Relaxed surfaces of NaNO3 (R-3c)

Miller indices refer to the conventional cell with roughly a = 5.0 Å, c = 16.4 Å. A slab's termination, or an adsorbate's site, needn't be the most stable one. Unless it was free, the lattice is the bulk crystal's, which may come from another functional.

A (10-14) slab (8 N, 8 Na and 24 O atoms), relaxed in r2SCAN:
40
Lattice="5.0748 0 0 0 8.0102 0 0 0 25.2868" pbc="T T F"
O 0.647 1.978 7.426
O 4.428 5.983 7.426
N 0.002 2.778 8.117
O 3.819 2.774 8.09
O 1.256 6.779 8.09
N 5.073 6.784 8.117
Na 2.531 0.778 8.211
Na 2.544 4.783 8.211
O 0.596 3.611 8.854
O 4.478 7.616 8.854
O 1.894 1.216 10.431
O 3.181 5.221 10.431
O 3.787 1.995 11.143
Na 0.012 3.988 11.126
O 1.288 6 11.143
Na 5.063 7.994 11.126
N 2.536 2.006 11.161
N 2.539 6.011 11.161
O 1.925 2.804 11.904
O 3.15 6.81 11.904
O 0.613 0.411 13.383
O 4.462 4.416 13.383
N 0.002 1.21 14.126
O 3.826 1.22 14.144
O 1.249 5.225 14.144
N 5.073 5.215 14.126
Na 2.549 3.232 14.16
Na 2.526 7.237 14.16
O 0.643 1.999 14.856
O 4.431 6.004 14.856
O 3.134 3.61 16.433
O 1.941 7.615 16.433
Na 0.006 2.437 17.076
Na 5.069 6.442 17.076
N 2.535 0.437 17.169
O 3.793 0.441 17.197
O 1.281 4.446 17.197
N 2.54 4.442 17.169
O 1.89 1.237 17.861
O 3.184 5.242 17.861

A (10-17) slab (20 N, 20 Na and 60 O atoms), relaxed in r2SCAN:
100
Lattice="10.1495 0 0 -2.5374 11.6183 0 0 0 25.1493" pbc="T T F"
O -1.295 9.104 7.328
O 0.809 8.626 7.518
O 5.689 8.627 7.498
N -0.113 9.427 7.655
Na -2.23 11.173 7.758
N 5.168 9.578 8.11
O 0.078 10.591 8.098
O 3.963 9.584 8.4
O -0.654 4.838 8.468
O 4.362 4.847 8.47
Na 7.548 7.588 8.507
O 5.882 10.573 8.455
Na 2.596 7.724 8.612
O 6.305 5.682 8.937
O 1.243 5.777 8.938
N 5.049 5.737 8.99
N -0.013 5.786 8.952
O 0.776 1.204 9.276
O -0.616 6.766 9.459
O 5.637 1.016 9.558
Na 7.635 3.882 9.579
Na 2.527 3.951 9.62
O 4.501 6.71 9.569
O 8.933 1.894 9.794
N 0.024 2.028 9.853
O 3.785 2.038 10.005
N 5.042 2.002 10.008
Na 0.137 11.599 10.286
Na 4.983 11.552 10.403
O 0.528 2.989 10.47
O 5.681 2.983 10.475
O 1.972 8.7 10.642
O 6.918 8.665 10.552
O -1.338 9.708 10.659
N 7.577 9.679 10.881
N 2.53 9.67 11.2
O 3.767 9.672 11.382
O 7.006 10.657 11.407
Na -0.046 7.78 11.519
O 8.255 4.903 11.596
O 1.846 10.644 11.587
O 3.17 4.925 11.659
Na 5.048 7.712 11.67
N 7.62 5.84 12.133
O 1.27 5.864 12.104
O 6.37 5.811 12.161
N 2.519 5.863 12.178
O 1.954 0.987 12.388
O 6.987 0.975 12.51
Na 0.003 3.904 12.588
Na 5.072 3.873 12.562
O 8.237 6.802 12.639
O 3.121 6.79 12.761
N 2.555 1.914 12.971
O 3.804 1.913 13.045
N 7.604 1.937 13.016
O 8.854 1.966 12.988
Na 0.027 0.065 13.479
O 1.904 2.852 13.491
O 6.969 2.874 13.553
O 0.691 8.751 13.562
Na 2.583 11.616 13.63
O 5.681 8.739 13.742
O -1.23 9.724 13.767
N 0.008 9.726 13.949
N 5.11 9.717 14.269
O 3.875 9.687 14.491
O 0.566 10.695 14.507
O 5.769 10.73 14.597
O -0.606 4.794 14.674
O 4.547 4.788 14.679
Na 7.704 7.843 14.746
Na 2.4 7.797 14.864
O 1.289 5.739 15.144
N 0.032 5.775 15.142
N 5.051 5.749 15.296
O 6.292 5.883 15.356
Na 2.548 3.826 15.529
O 0.573 1.067 15.581
Na 7.59 3.895 15.57
O -0.563 6.761 15.591
O 5.691 1.011 15.691
O 4.299 6.573 15.873
N 0.026 2.04 16.159
O 3.832 2 16.211
N 5.088 1.991 16.197
O 8.919 2.095 16.212
Na 2.479 0.054 16.537
Na 7.676 0.189 16.642
O 0.713 2.93 16.679
O 5.729 2.939 16.681
O 6.805 8.823 16.695
O -1.425 9.811 16.75
N 7.519 9.818 17.04
O 2.459 8.805 17.052
Na 4.767 8.222 17.391
N 2.651 9.969 17.495
O 1.729 10.769 17.631
O 6.998 10.768 17.652
O 3.833 10.291 17.822

A (01-18) slab (12 N, 12 Na and 36 O atoms), relaxed in r2SCAN:
60
Lattice="5.0748 0 0 0 12.9297 0 0 0 25.0171" pbc="T T F"
O 4.386 6.227 7.611
O 0.689 12.692 7.611
O 1.247 5.275 7.823
O 3.828 11.74 7.823
N 0.005 5.227 7.868
N 5.069 11.691 7.868
Na 0.037 1.924 8.108
Na 5.038 8.389 8.108
O 4.5 4.142 8.184
O 0.575 10.607 8.184
O 2.074 2.179 9.183
O 3.001 8.644 9.183
Na 2.614 4.52 9.56
Na 2.46 10.984 9.56
N 2.6 1.208 9.779
N 2.475 7.673 9.779
O 3.846 1.144 9.865
O 1.229 7.608 9.865
O 1.893 0.309 10.273
O 3.181 6.774 10.273
O 0.701 4.665 11.064
O 4.374 11.13 11.064
N 0.041 3.694 11.5
O 3.864 3.734 11.484
O 1.211 10.199 11.484
N 5.034 10.159 11.5
Na 0.018 0.398 11.705
Na 5.057 6.863 11.705
O 0.632 2.69 11.955
O 4.443 9.155 11.955
O 3.169 0.702 13.062
O 1.905 7.167 13.062
Na 2.556 2.994 13.312
Na 2.519 9.459 13.312
O 3.748 6.123 13.533
N 2.496 6.163 13.517
O 1.327 12.588 13.533
N 2.578 12.627 13.517
O 1.836 5.192 13.953
O 3.238 11.657 13.953
O 4.431 3.083 14.744
O 0.644 9.548 14.744
N 0.063 2.184 15.238
O 1.309 2.248 15.152
N 5.012 8.649 15.238
O 3.766 8.713 15.152
Na 4.998 5.337 15.457
Na 0.077 11.802 15.457
O 4.611 1.213 15.834
O 0.463 7.678 15.834
O 3.112 5.715 16.833
O 1.963 12.18 16.833
Na 2.574 1.468 16.909
Na 2.501 7.933 16.909
N 2.532 4.63 17.149
N 2.543 11.095 17.149
O 1.291 4.582 17.194
O 3.784 11.047 17.194
O 3.226 3.63 17.406
O 1.848 10.094 17.406

A (01-12) slab (6 N, 6 Na and 18 O atoms), relaxed in r2SCAN:
30
Lattice="5.0748 0 0 0 6.1976 0 0 0 26.4382" pbc="T T F"
O 0.991 5.682 7.703
O 4.054 0.18 8.11
N 4.904 5.453 8.063
O 4.554 4.293 8.425
Na 5.025 2.082 9.179
Na 2.513 5.084 9.355
O 1.911 2.95 10.237
O 0.716 0.07 10.489
N 2.554 2.525 11.232
O 3.805 2.54 11.21
O 3.859 5.688 11.293
N 0.033 5.694 11.363
O 1.948 2.092 12.232
O 0.61 5.122 12.32
Na 0 3.063 13.219
Na 2.537 6.162 13.219
O 4.465 1.004 14.119
O 3.127 4.034 14.206
O 1.216 0.438 15.145
N 5.041 0.433 15.075
O 1.27 3.587 15.228
N 2.521 3.601 15.206
O 4.359 6.057 15.949
O 3.163 3.176 16.201
Na 2.562 1.042 17.084
Na 0.05 4.045 17.259
O 0.521 1.833 18.013
O 1.021 5.947 18.329
N 0.171 0.674 18.376
O 4.084 0.445 18.735
